Relaxed structures from a DFT study of gaseous AlCl(NMe2); name: chloro(dimethylamido)aluminium

They can include metastable forms and fragments. An ion may have rearranged or come apart. Learned potentials proposed many of the starting structures.

The neutral form of AlCl(NMe2) (1 Al, 2 C, 1 Cl, 6 H and 1 N atoms, doublet), relaxed in ωB97X-D3(BJ):
11
pbc="F F F"
Al -2.019 0.502 0.038
Cl -2.488 2.053 -1.326
C 0.15 -1.073 0.986
N -0.325 -0.02 0.105
C 0.744 0.542 -0.707
H 0.916 -0.698 1.678
H -0.671 -1.48 1.582
H 0.594 -1.9 0.415
H 0.36 1.329 -1.357
H 1.207 -0.228 -1.338
H 1.532 0.974 -0.075

The cation of AlCl(NMe2) (1 Al, 2 C, 1 Cl, 6 H and 1 N atoms, charge +1, singlet), relaxed in ωB97X-D3(BJ):
11
pbc="F F F"
Al -1.747 0.726 -0.337
Cl -3.567 1.49 -0.693
C 0.059 -1.028 0.903
N -0.194 0.079 -0.037
C 1.031 0.574 -0.692
H 0.739 -0.697 1.691
H -0.868 -1.372 1.371
H 0.507 -1.871 0.371
H 0.809 1.393 -1.382
H 1.501 -0.234 -1.258
H 1.731 0.941 0.062

The anion of AlCl(NMe2) (1 Al, 2 C, 1 Cl, 6 H and 1 N atoms, charge -1, singlet), relaxed in ωB97X-D3(BJ):
11
pbc="F F F"
Al -2.168 0.387 0.194
Cl -2.234 2.054 -1.401
C 0.161 -1.053 0.963
N -0.352 -0.013 0.108
C 0.697 0.551 -0.702
H 0.947 -0.684 1.649
H -0.645 -1.472 1.577
H 0.612 -1.885 0.39
H 0.3 1.338 -1.343
H 1.175 -0.21 -1.348
H 1.506 0.986 -0.085
